Relaxed structures: Fm-3m TmN(100) on Pm-3m SrTiO3(100)

5 cells of TmN(100) on 4 of SrTiO3(100), with [031] along [010]; the film is strained by +3.3% and +3.3% in the plane and −1.1% along its normal. The learned potential PET-MAD placed the film on the substrate, for up to three pairs of terminations. DFT then relaxed up to 6 Å on each side of the interface, with the rest of the substrate held and the rest of the film rigid, and the same atoms of each slab alone.

The interface (50 N, 60 O, 20 Sr, 20 Ti and 50 Tm atoms), relaxed in r2SCAN+rVV10:
200
Lattice="7.804 0 0 0 7.804 0 0 0 56" pbc="T T F"
O 1.948 1.948 7.33
O 5.85 1.948 7.33
O 1.948 5.85 7.33
O 5.85 5.85 7.33
Sr 0.004 0.002 7.538
Sr 3.906 0.002 7.538
Sr 0.004 3.904 7.538
Sr 3.906 3.904 7.538
Ti 1.952 1.952 9.23
Ti 5.854 1.952 9.23
Ti 1.952 5.854 9.23
Ti 5.854 5.854 9.23
O 3.901 1.949 9.276
O 7.803 1.949 9.276
O 1.95 3.9 9.275
O 5.852 3.9 9.275
O 3.901 5.851 9.276
O 7.803 5.851 9.276
O 1.95 7.802 9.275
O 5.852 7.802 9.275
O 1.95 1.949 11.241
O 5.852 1.949 11.241
O 1.95 5.851 11.241
O 5.852 5.851 11.241
Sr 0.002 0.001 11.284
Sr 3.904 0.001 11.284
Sr 0.002 3.903 11.284
Sr 3.904 3.903 11.284
O 1.951 0 13.177
O 5.853 0 13.177
O 0 1.951 13.177
Ti 1.951 1.951 13.177
O 3.902 1.951 13.177
Ti 5.853 1.951 13.177
O 1.951 3.902 13.177
O 5.853 3.902 13.177
O 0 5.853 13.177
Ti 1.951 5.853 13.177
O 3.902 5.853 13.177
Ti 5.853 5.853 13.177
Sr 0 0 15.127
Sr 3.902 0 15.127
O 1.951 1.951 15.127
O 5.853 1.951 15.127
Sr 0 3.902 15.127
Sr 3.902 3.902 15.127
O 1.951 5.853 15.127
O 5.853 5.853 15.127
O 1.951 0 17.078
O 5.853 0 17.078
O 0 1.951 17.078
Ti 1.951 1.951 17.078
O 3.902 1.951 17.078
Ti 5.853 1.951 17.078
O 1.951 3.902 17.078
O 5.853 3.902 17.078
O 0 5.853 17.078
Ti 1.951 5.853 17.078
O 3.902 5.853 17.078
Ti 5.853 5.853 17.078
Sr 0 0 19.029
Sr 3.902 0 19.029
O 1.951 1.951 19.029
O 5.853 1.951 19.029
Sr 0 3.902 19.029
Sr 3.902 3.902 19.029
O 1.951 5.853 19.029
O 5.853 5.853 19.029
O 3.88 1.955 20.928
O 5.88 3.882 20.938
O 1.969 0.016 20.994
O 7.782 1.938 21.009
Ti 1.973 1.962 21
Ti 5.841 1.973 21
O 1.933 3.933 20.966
Ti 1.959 5.842 20.967
O 3.929 5.845 20.952
Ti 5.833 5.843 20.964
O 0.028 5.865 21.014
O 5.842 7.77 21.014
Sr 0.012 0.025 22.85
Sr 3.902 0.037 22.853
O 5.67 1.91 22.92
O 1.933 2.08 22.926
Sr 0.009 3.869 22.853
O 5.901 5.663 22.936
O 2.127 5.932 22.945
Sr 3.896 3.863 23.128
O 7.624 1.94 24.695
O 6.064 7.638 24.747
O 1.71 0.148 24.823
Ti 6.161 5.657 24.809
O 0.167 5.893 24.777
Ti 2.148 6.156 24.835
Ti 5.667 1.611 24.941
O 3.78 1.802 24.969
Ti 1.598 2.148 24.953
O 5.876 3.795 24.979
O 1.933 4.036 24.959
O 4.035 5.997 24.951
Tm 0.054 7.721 26.684
N 5.676 1.219 26.994
N 1.226 2.179 26.994
N 6.662 5.66 27.108
N 2.195 6.625 27.094
Tm 3.431 1.681 27.181
Tm 6.185 3.426 27.171
Tm 1.706 4.445 27.177
Tm 4.455 6.149 27.166
N 3.943 3.921 27.376
N 0.033 0.015 29.427
Tm 5.572 0.795 29.43
Tm 0.817 2.294 29.433
Tm 7.059 5.542 29.423
Tm 2.325 7.035 29.42
N 3.215 1.524 29.467
N 6.339 3.175 29.468
N 1.547 4.612 29.476
N 4.654 6.321 29.475
Tm 3.935 3.914 29.564
Tm 0.038 0.01 31.802
N 5.501 0.791 31.802
Tm 3.159 1.571 31.802
N 0.818 2.351 31.802
Tm 6.281 3.132 31.802
N 3.94 3.912 31.802
Tm 1.599 4.693 31.802
N 7.061 5.473 31.802
Tm 4.72 6.253 31.802
N 2.379 7.034 31.802
N 0.038 0.01 34.163
Tm 5.501 0.791 34.163
N 3.159 1.571 34.163
Tm 0.818 2.351 34.163
N 6.281 3.132 34.163
Tm 3.94 3.912 34.163
N 1.599 4.693 34.163
Tm 7.061 5.473 34.163
N 4.72 6.253 34.163
Tm 2.379 7.034 34.163
Tm 0.038 0.01 36.525
N 5.501 0.791 36.525
Tm 3.159 1.571 36.525
N 0.818 2.351 36.525
Tm 6.281 3.132 36.525
N 3.94 3.912 36.525
Tm 1.599 4.693 36.525
N 7.061 5.473 36.525
Tm 4.72 6.253 36.525
N 2.379 7.034 36.525
N 0.038 0.01 38.886
Tm 5.501 0.791 38.886
N 3.159 1.571 38.886
Tm 0.818 2.351 38.886
N 6.281 3.132 38.886
Tm 3.94 3.912 38.886
N 1.599 4.693 38.886
Tm 7.061 5.473 38.886
N 4.72 6.253 38.886
Tm 2.379 7.034 38.886
Tm 0.038 0.01 41.248
N 5.501 0.791 41.248
Tm 3.159 1.571 41.248
N 0.818 2.351 41.248
Tm 6.281 3.132 41.248
N 3.94 3.912 41.248
Tm 1.599 4.693 41.248
N 7.061 5.473 41.248
Tm 4.72 6.253 41.248
N 2.379 7.034 41.248
N 0.038 0.01 43.609
Tm 5.501 0.791 43.609
N 3.159 1.571 43.609
Tm 0.818 2.351 43.609
N 6.281 3.132 43.609
Tm 3.94 3.912 43.609
N 1.599 4.693 43.609
Tm 7.061 5.473 43.609
N 4.72 6.253 43.609
Tm 2.379 7.034 43.609
Tm 0.04 0.009 46.067
N 5.497 0.789 46.088
Tm 3.161 1.57 46.067
N 0.815 2.35 46.088
Tm 6.283 3.13 46.067
N 3.937 3.911 46.088
Tm 1.6 4.691 46.067
N 7.058 5.472 46.088
Tm 4.722 6.252 46.067
N 2.376 7.032 46.088
N 0.034 0.006 48.401
Tm 5.5 0.786 48.434
N 3.156 1.567 48.401
Tm 0.818 2.347 48.434
N 6.277 3.128 48.401
Tm 3.939 3.908 48.434
N 1.595 4.689 48.401
Tm 7.061 5.468 48.434
N 4.716 6.249 48.401
Tm 2.378 7.029 48.434

The strained slab of Fm-3m TmN(100) alone (50 N and 50 Tm atoms), relaxed in r2SCAN+rVV10:
100
Lattice="7.804 0 0 0 7.804 0 0 0 34.56" pbc="T T F"
Tm 0.069 0.009 6.733
Tm 3.191 1.57 6.733
Tm 6.313 3.131 6.733
Tm 1.63 4.692 6.733
Tm 4.752 6.252 6.733
N 5.53 0.791 6.756
N 0.848 2.352 6.756
N 3.97 3.913 6.756
N 7.091 5.474 6.756
N 2.409 7.034 6.756
N 0.069 0.01 9.001
Tm 5.532 0.79 9.017
N 3.191 1.571 9.001
Tm 0.849 2.351 9.017
N 6.312 3.132 9.001
Tm 3.971 3.911 9.017
N 1.63 4.693 9.001
Tm 7.093 5.472 9.017
N 4.751 6.253 9.001
Tm 2.41 7.033 9.017
Tm 0.069 0.01 11.376
N 5.532 0.79 11.376
Tm 3.191 1.571 11.376
N 0.849 2.351 11.376
Tm 6.312 3.132 11.376
N 3.971 3.912 11.376
Tm 1.63 4.692 11.376
N 7.093 5.473 11.376
Tm 4.752 6.253 11.376
N 2.41 7.034 11.376
N 0.069 0.01 13.737
Tm 5.532 0.79 13.737
N 3.191 1.571 13.737
Tm 0.849 2.351 13.737
N 6.312 3.132 13.737
Tm 3.971 3.912 13.737
N 1.63 4.692 13.737
Tm 7.093 5.473 13.737
N 4.752 6.253 13.737
Tm 2.41 7.034 13.737
Tm 0.069 0.01 16.099
N 5.532 0.79 16.099
Tm 3.191 1.571 16.099
N 0.849 2.351 16.099
Tm 6.312 3.132 16.099
N 3.971 3.912 16.099
Tm 1.63 4.692 16.099
N 7.093 5.473 16.099
Tm 4.752 6.253 16.099
N 2.41 7.034 16.099
N 0.069 0.01 18.46
Tm 5.532 0.79 18.46
N 3.191 1.571 18.46
Tm 0.849 2.351 18.46
N 6.312 3.132 18.46
Tm 3.971 3.912 18.46
N 1.63 4.692 18.46
Tm 7.093 5.473 18.46
N 4.752 6.253 18.46
Tm 2.41 7.034 18.46
Tm 0.069 0.01 20.822
N 5.532 0.79 20.822
Tm 3.191 1.571 20.822
N 0.849 2.351 20.822
Tm 6.312 3.132 20.822
N 3.971 3.912 20.822
Tm 1.63 4.692 20.822
N 7.093 5.473 20.822
Tm 4.752 6.253 20.822
N 2.41 7.034 20.822
N 0.069 0.01 23.183
Tm 5.532 0.79 23.183
N 3.191 1.571 23.183
Tm 0.849 2.351 23.183
N 6.312 3.132 23.183
Tm 3.971 3.912 23.183
N 1.63 4.692 23.183
Tm 7.093 5.473 23.183
N 4.752 6.253 23.183
Tm 2.41 7.034 23.183
Tm 0.071 0.009 25.641
Tm 3.192 1.569 25.641
Tm 6.314 3.13 25.641
Tm 1.632 4.691 25.641
Tm 4.753 6.252 25.641
N 5.529 0.789 25.662
N 0.846 2.35 25.662
N 3.968 3.911 25.662
N 7.09 5.472 25.662
N 2.407 7.032 25.662
N 0.065 0.006 27.975
Tm 5.531 0.786 28.008
N 3.187 1.567 27.975
Tm 0.849 2.347 28.008
N 6.308 3.128 27.975
Tm 3.97 3.908 28.008
N 1.626 4.689 27.975
Tm 7.092 5.468 28.008
N 4.748 6.249 27.975
Tm 2.41 7.029 28.008

The interface (50 N, 60 O, 20 Sr, 20 Ti and 50 Tm atoms), relaxed in r2SCAN+rVV10:
200
Lattice="7.804 0 0 0 7.804 0 0 0 56" pbc="T T F"
O 1.989 0.035 7.193
O 5.891 0.035 7.193
O 0.046 1.979 7.199
O 3.948 1.979 7.199
O 1.989 3.937 7.193
O 5.891 3.937 7.193
O 0.046 5.881 7.199
O 3.948 5.881 7.199
Ti 1.89 1.905 7.287
Ti 5.792 1.905 7.287
Ti 1.89 5.806 7.287
Ti 5.792 5.806 7.287
Sr 3.867 3.886 9.027
Sr 7.769 3.886 9.027
Sr 3.867 7.787 9.027
Sr 7.769 7.787 9.027
O 1.97 1.957 9.127
O 5.872 1.957 9.127
O 1.97 5.859 9.127
O 5.872 5.859 9.127
O 1.979 0.001 11.078
O 5.881 0.001 11.078
Ti 1.908 1.948 11.095
Ti 5.81 1.948 11.095
O 0.022 1.952 11.078
O 3.924 1.952 11.078
O 1.979 3.902 11.078
O 5.881 3.902 11.078
Ti 1.908 5.85 11.095
Ti 5.81 5.85 11.095
O 0.022 5.854 11.078
O 3.924 5.854 11.078
Sr 0 0 13.017
Sr 3.902 0 13.017
O 1.951 1.951 13.017
O 5.853 1.951 13.017
Sr 0 3.902 13.017
Sr 3.902 3.902 13.017
O 1.951 5.853 13.017
O 5.853 5.853 13.017
O 1.951 0 14.968
O 5.853 0 14.968
O 0 1.951 14.968
Ti 1.951 1.951 14.968
O 3.902 1.951 14.968
Ti 5.853 1.951 14.968
O 1.951 3.902 14.968
O 5.853 3.902 14.968
O 0 5.853 14.968
Ti 1.951 5.853 14.968
O 3.902 5.853 14.968
Ti 5.853 5.853 14.968
Sr 0 0 16.919
Sr 3.902 0 16.919
O 1.951 1.951 16.919
O 5.853 1.951 16.919
Sr 0 3.902 16.919
Sr 3.902 3.902 16.919
O 1.951 5.853 16.919
O 5.853 5.853 16.919
O 1.951 0 18.87
O 5.853 0 18.87
O 0 1.951 18.87
Ti 1.951 1.951 18.87
O 3.902 1.951 18.87
Ti 5.853 1.951 18.87
O 1.951 3.902 18.87
O 5.853 3.902 18.87
O 0 5.853 18.87
Ti 1.951 5.853 18.87
O 3.902 5.853 18.87
Ti 5.853 5.853 18.87
O 1.879 1.947 20.814
O 5.859 2.026 20.82
Sr 0.013 3.911 20.781
Sr 3.882 3.913 20.772
O 1.962 5.784 20.809
O 5.924 5.855 20.817
Sr 0.008 7.793 20.77
Sr 3.877 7.798 20.773
O 5.874 0.055 22.673
O 3.854 1.968 22.665
O 3.953 5.858 22.674
O 1.913 7.758 22.668
Ti 1.925 1.922 22.812
Ti 5.801 1.968 22.777
O 1.928 3.859 22.846
O 5.841 3.948 22.848
O 0.04 5.836 22.831
Ti 1.963 5.857 22.832
Ti 5.838 5.893 22.792
O 7.756 1.996 22.861
Sr 7.747 0.103 24.507
Sr 3.832 3.819 24.504
Sr 7.702 3.987 24.501
Sr 3.926 7.777 24.496
O 1.967 1.63 24.715
O 5.566 1.968 24.735
O 2.27 5.804 24.713
O 5.942 6.14 24.729
Tm 1.79 1.018 27.109
Tm 5.131 2.175 27.077
Tm 2.916 5.5 27.138
Tm 6.269 6.604 27.104
N 3.991 7.716 27.127
N 7.311 1.538 27.21
N 2.421 3.206 27.235
N 5.713 4.419 27.229
N 0.721 6.049 27.258
Tm 0.149 3.804 27.479
N 1.711 0.734 29.482
Tm 7.167 1.406 29.519
N 4.843 2.23 29.491
Tm 2.547 3.055 29.527
Tm 5.527 4.565 29.522
N 3.214 5.41 29.479
Tm 0.872 6.232 29.529
N 6.335 6.907 29.487
Tm 4.033 7.725 29.461
N 0.124 3.806 29.596
Tm 1.685 0.695 31.867
N 7.148 1.476 31.867
Tm 4.807 2.256 31.867
N 2.466 3.037 31.867
Tm 0.125 3.817 31.867
N 5.587 4.597 31.867
Tm 3.246 5.378 31.867
N 0.905 6.158 31.867
Tm 6.368 6.939 31.867
N 4.027 7.719 31.867
N 1.685 0.695 34.229
Tm 7.148 1.476 34.229
N 4.807 2.256 34.229
Tm 2.466 3.037 34.229
N 0.125 3.817 34.229
Tm 5.587 4.597 34.229
N 3.246 5.378 34.229
Tm 0.905 6.158 34.229
N 6.368 6.939 34.229
Tm 4.027 7.719 34.229
Tm 1.685 0.695 36.59
N 7.148 1.476 36.59
Tm 4.807 2.256 36.59
N 2.466 3.037 36.59
Tm 0.125 3.817 36.59
N 5.587 4.597 36.59
Tm 3.246 5.378 36.59
N 0.905 6.158 36.59
Tm 6.368 6.939 36.59
N 4.027 7.719 36.59
N 1.685 0.695 38.952
Tm 7.148 1.476 38.952
N 4.807 2.256 38.952
Tm 2.466 3.037 38.952
N 0.125 3.817 38.952
Tm 5.587 4.597 38.952
N 3.246 5.378 38.952
Tm 0.905 6.158 38.952
N 6.368 6.939 38.952
Tm 4.027 7.719 38.952
Tm 1.685 0.695 41.313
N 7.148 1.476 41.313
Tm 4.807 2.256 41.313
N 2.466 3.037 41.313
Tm 0.125 3.817 41.313
N 5.587 4.597 41.313
Tm 3.246 5.378 41.313
N 0.905 6.158 41.313
Tm 6.368 6.939 41.313
N 4.027 7.719 41.313
N 1.685 0.695 43.675
Tm 7.148 1.476 43.675
N 4.807 2.256 43.675
Tm 2.466 3.037 43.675
N 0.125 3.817 43.675
Tm 5.587 4.597 43.675
N 3.246 5.378 43.675
Tm 0.905 6.158 43.675
N 6.368 6.939 43.675
Tm 4.027 7.719 43.675
Tm 1.687 0.694 46.132
Tm 4.809 2.255 46.132
Tm 0.126 3.815 46.132
Tm 3.248 5.376 46.132
Tm 6.37 6.937 46.132
N 7.145 1.474 46.153
N 2.463 3.035 46.153
N 5.584 4.596 46.153
N 0.902 6.157 46.153
N 4.024 7.718 46.153
N 1.682 0.691 48.467
Tm 7.148 1.471 48.499
N 4.803 2.252 48.467
Tm 2.465 3.032 48.499
N 0.121 3.813 48.467
Tm 5.587 4.593 48.499
N 3.243 5.374 48.467
Tm 0.904 6.154 48.499
N 6.364 6.934 48.467
Tm 4.026 7.714 48.499
